Relaxed structures: Fm-3m BaO(100) on Fm-3m BaTe(100)

8 cells of BaO(100) on 5 of BaTe(100), with [010] along [01-3]; the film is strained by +0.6% and +0.6% in the plane and −0.1% along its normal. The learned potential PET-MAD placed the film on the substrate, for up to three pairs of terminations. DFT then relaxed up to 6 Å on each side of the interface, with the rest of the substrate held and the rest of the film rigid, and the same atoms of each slab alone.

The interface (86 Ba, 56 O and 30 Te atoms), relaxed in r2SCAN+rVV10:
172
Lattice="4.9642 9.9285 0 -9.9285 4.9642 0 0 0 51.2" pbc="T T F"
Ba -2.476 2.485 6.937
Te -9.924 4.969 6.857
Te -4.959 4.969 6.857
Te 0.005 4.969 6.857
Ba -7.44 7.449 6.937
Ba -2.476 7.449 6.937
Ba 2.488 7.449 6.937
Te -4.959 9.933 6.857
Te 0.005 9.933 6.857
Ba -2.476 12.414 6.937
Ba -9.922 4.97 10.338
Ba -4.958 4.97 10.338
Ba 0.006 4.97 10.338
Ba -4.958 9.934 10.338
Ba 0.007 9.934 10.338
Te -2.478 2.489 10.358
Te -7.443 7.453 10.358
Te -2.478 7.453 10.358
Te 2.486 7.453 10.358
Te -2.478 12.417 10.358
Te 0 0 13.86
Ba -2.482 2.482 13.86
Te -4.964 4.964 13.86
Te 0 4.964 13.86
Ba -7.446 7.446 13.86
Ba -2.482 7.446 13.86
Ba 2.482 7.446 13.86
Te -4.964 9.928 13.86
Te 0 9.928 13.86
Ba -2.482 12.411 13.86
Ba 0 0 17.37
Te -2.482 2.482 17.37
Ba -4.964 4.964 17.37
Ba 0 4.964 17.37
Te -7.446 7.446 17.37
Te -2.482 7.446 17.37
Te 2.482 7.446 17.37
Ba -4.964 9.928 17.37
Ba 0 9.928 17.37
Te -2.482 12.411 17.37
Te -0.001 0.005 20.843
Te -4.968 4.957 20.83
Te 0 9.945 20.833
Ba -2.449 2.502 20.897
Te -0.018 4.964 20.924
Ba 2.474 7.392 20.858
Ba -7.443 7.511 20.867
Ba -2.483 7.451 20.921
Te -4.95 9.938 20.923
Ba -2.518 12.399 20.898
Ba -0.004 0.012 24.217
Ba -4.884 5.017 24.17
Ba -0.084 9.888 24.18
Te -7.403 7.362 24.318
Te 2.433 7.554 24.298
Te -2.518 2.414 24.488
Te -2.489 7.46 24.486
Te -2.447 12.5 24.491
Ba 0.127 4.848 24.76
Ba -5.093 10.086 24.753
O 0.394 4.643 27.277
O -5.363 10.344 27.267
Ba 1.783 7.028 27.735
Ba -6.739 8.007 27.746
Ba -0.62 1.928 27.816
Ba -2.091 5.637 27.81
Ba -2.873 9.391 27.813
Ba -4.325 13.074 27.827
Ba -5.703 4.29 27.926
Ba 0.737 10.754 27.913
O -8.244 5.567 28.03
O -4.562 6.702 28.037
O -0.394 8.343 28.015
O 3.259 9.435 28.018
O -3.211 3.336 28.159
O -1.782 11.71 28.168
O -0.593 2.016 30.507
Ba 0.608 4.447 30.533
O -1.821 5.705 30.521
O 1.915 6.828 30.485
O -6.884 8.201 30.491
O -3.139 9.33 30.522
Ba -5.57 10.582 30.546
O -4.374 13.007 30.516
Ba -3.092 3.191 30.649
O -5.663 4.408 30.577
Ba -8.087 5.667 30.583
Ba -4.354 6.879 30.582
Ba -0.593 8.152 30.572
Ba 3.132 9.366 30.575
O 0.702 10.627 30.572
Ba -1.861 11.835 30.655
Ba -0.618 1.931 33.34
O -3.101 3.172 33.34
Ba -5.583 4.413 33.34
O 0.623 4.413 33.34
O -8.065 5.654 33.34
Ba -1.86 5.654 33.34
O -4.342 6.895 33.34
Ba 1.864 6.895 33.34
Ba -6.824 8.136 33.34
O -0.618 8.136 33.34
Ba -3.1 9.377 33.34
O 3.105 9.377 33.34
O -5.583 10.618 33.34
Ba 0.623 10.618 33.34
O -1.86 11.859 33.34
Ba -4.342 13.1 33.34
O -0.618 1.931 36.094
Ba -3.101 3.172 36.094
O -5.583 4.413 36.094
Ba 0.623 4.413 36.094
Ba -8.065 5.654 36.094
O -1.86 5.654 36.094
Ba -4.342 6.895 36.094
O 1.864 6.895 36.094
O -6.824 8.136 36.094
Ba -0.618 8.136 36.094
O -3.1 9.377 36.094
Ba 3.105 9.377 36.094
Ba -5.583 10.618 36.094
O 0.623 10.618 36.094
Ba -1.86 11.859 36.094
O -4.342 13.1 36.094
Ba -0.618 1.931 38.848
O -3.101 3.172 38.848
Ba -5.583 4.413 38.848
O 0.623 4.413 38.848
O -8.065 5.654 38.848
Ba -1.86 5.654 38.848
O -4.342 6.895 38.848
Ba 1.864 6.895 38.848
Ba -6.824 8.136 38.848
O -0.618 8.136 38.848
Ba -3.1 9.377 38.848
O 3.105 9.377 38.848
O -5.583 10.618 38.848
Ba 0.623 10.618 38.848
O -1.86 11.859 38.848
Ba -4.342 13.1 38.848
Ba -3.098 3.176 41.616
Ba 0.625 4.417 41.616
Ba -8.062 5.658 41.616
Ba -4.339 6.899 41.616
Ba -0.616 8.14 41.616
Ba 3.107 9.381 41.616
Ba -5.58 10.622 41.616
Ba -1.857 11.863 41.616
O -0.63 1.933 41.674
O -5.594 4.415 41.674
O -1.871 5.656 41.674
O 1.852 6.897 41.674
O -6.835 8.138 41.674
O -3.112 9.379 41.674
O 0.611 10.62 41.674
O -4.353 13.102 41.674
O -3.106 3.159 44.2
O 0.617 4.4 44.2
O -8.07 5.642 44.2
O -4.347 6.883 44.2
O -0.624 8.124 44.2
O 3.099 9.365 44.2
O -5.588 10.606 44.2
O -1.865 11.847 44.2
Ba -0.62 1.928 44.331
Ba -5.584 4.41 44.331
Ba -1.861 5.652 44.331
Ba 1.862 6.893 44.331
Ba -6.825 8.134 44.331
Ba -3.102 9.375 44.331
Ba 0.621 10.616 44.331
Ba -4.343 13.098 44.331

The strained slab of Fm-3m BaO(100) alone (56 Ba and 56 O atoms), relaxed in r2SCAN+rVV10:
112
Lattice="4.9642 9.9285 0 -9.9285 4.9642 0 0 0 30.24" pbc="T T F"
Ba -0.618 1.939 6.893
Ba -5.577 4.419 6.892
Ba -1.855 5.662 6.893
Ba 1.868 6.9 6.893
Ba -6.819 8.142 6.892
Ba -3.099 9.387 6.892
Ba 0.625 10.621 6.892
Ba -4.336 13.112 6.892
O -3.105 3.17 7.025
O 0.613 4.413 7.025
O -8.073 5.644 7.025
O -4.353 6.891 7.025
O -0.623 8.134 7.025
O 3.098 9.376 7.025
O -5.591 10.608 7.025
O -1.869 11.854 7.025
O -0.618 1.937 9.528
O -5.581 4.419 9.528
O -1.858 5.66 9.528
O 1.865 6.9 9.528
O -6.823 8.142 9.528
O -3.099 9.383 9.528
O 0.623 10.624 9.528
O -4.341 13.107 9.528
Ba -3.097 3.177 9.605
Ba 0.626 4.42 9.605
Ba -8.061 5.661 9.605
Ba -4.337 6.901 9.605
Ba -0.615 8.143 9.605
Ba 3.109 9.382 9.605
Ba -5.578 10.624 9.605
Ba -1.856 11.867 9.605
Ba -0.614 1.937 12.372
O -3.096 3.178 12.372
Ba -5.578 4.419 12.372
O 0.627 4.419 12.372
O -8.06 5.66 12.372
Ba -1.855 5.66 12.372
O -4.337 6.901 12.372
Ba 1.868 6.901 12.372
Ba -6.82 8.142 12.372
O -0.614 8.142 12.372
Ba -3.096 9.383 12.372
O 3.109 9.383 12.372
O -5.578 10.624 12.372
Ba 0.627 10.624 12.372
O -1.855 11.865 12.372
Ba -4.337 13.106 12.372
O -0.614 1.937 15.126
Ba -3.096 3.178 15.126
O -5.578 4.419 15.126
Ba 0.627 4.419 15.126
Ba -8.06 5.66 15.126
O -1.855 5.66 15.126
Ba -4.337 6.901 15.126
O 1.868 6.901 15.126
O -6.82 8.142 15.126
Ba -0.614 8.142 15.126
O -3.096 9.383 15.126
Ba 3.109 9.383 15.126
Ba -5.578 10.624 15.126
O 0.627 10.624 15.126
Ba -1.855 11.865 15.126
O -4.337 13.106 15.126
Ba -0.614 1.937 17.88
O -3.096 3.178 17.88
Ba -5.578 4.419 17.88
O 0.627 4.419 17.88
O -8.06 5.66 17.88
Ba -1.855 5.66 17.88
O -4.337 6.901 17.88
Ba 1.868 6.901 17.88
Ba -6.82 8.142 17.88
O -0.614 8.142 17.88
Ba -3.096 9.383 17.88
O 3.109 9.383 17.88
O -5.578 10.624 17.88
Ba 0.627 10.624 17.88
O -1.855 11.865 17.88
Ba -4.337 13.106 17.88
Ba -3.094 3.182 20.648
Ba 0.629 4.423 20.648
Ba -8.058 5.664 20.648
Ba -4.335 6.905 20.648
Ba -0.612 8.146 20.648
Ba 3.111 9.387 20.648
Ba -5.576 10.628 20.648
Ba -1.853 11.869 20.648
O -0.626 1.939 20.706
O -5.59 4.421 20.706
O -1.867 5.662 20.706
O 1.856 6.903 20.706
O -6.831 8.144 20.706
O -3.108 9.385 20.706
O 0.615 10.626 20.706
O -4.349 13.108 20.706
O -3.102 3.165 23.232
O 0.621 4.406 23.232
O -8.066 5.647 23.232
O -4.343 6.889 23.232
O -0.62 8.13 23.232
O 3.103 9.371 23.232
O -5.584 10.612 23.232
O -1.861 11.853 23.232
Ba -0.616 1.934 23.363
Ba -5.58 4.416 23.363
Ba -1.857 5.657 23.363
Ba 1.866 6.899 23.363
Ba -6.821 8.139 23.363
Ba -3.098 9.381 23.363
Ba 0.625 10.622 23.363
Ba -4.339 13.104 23.363
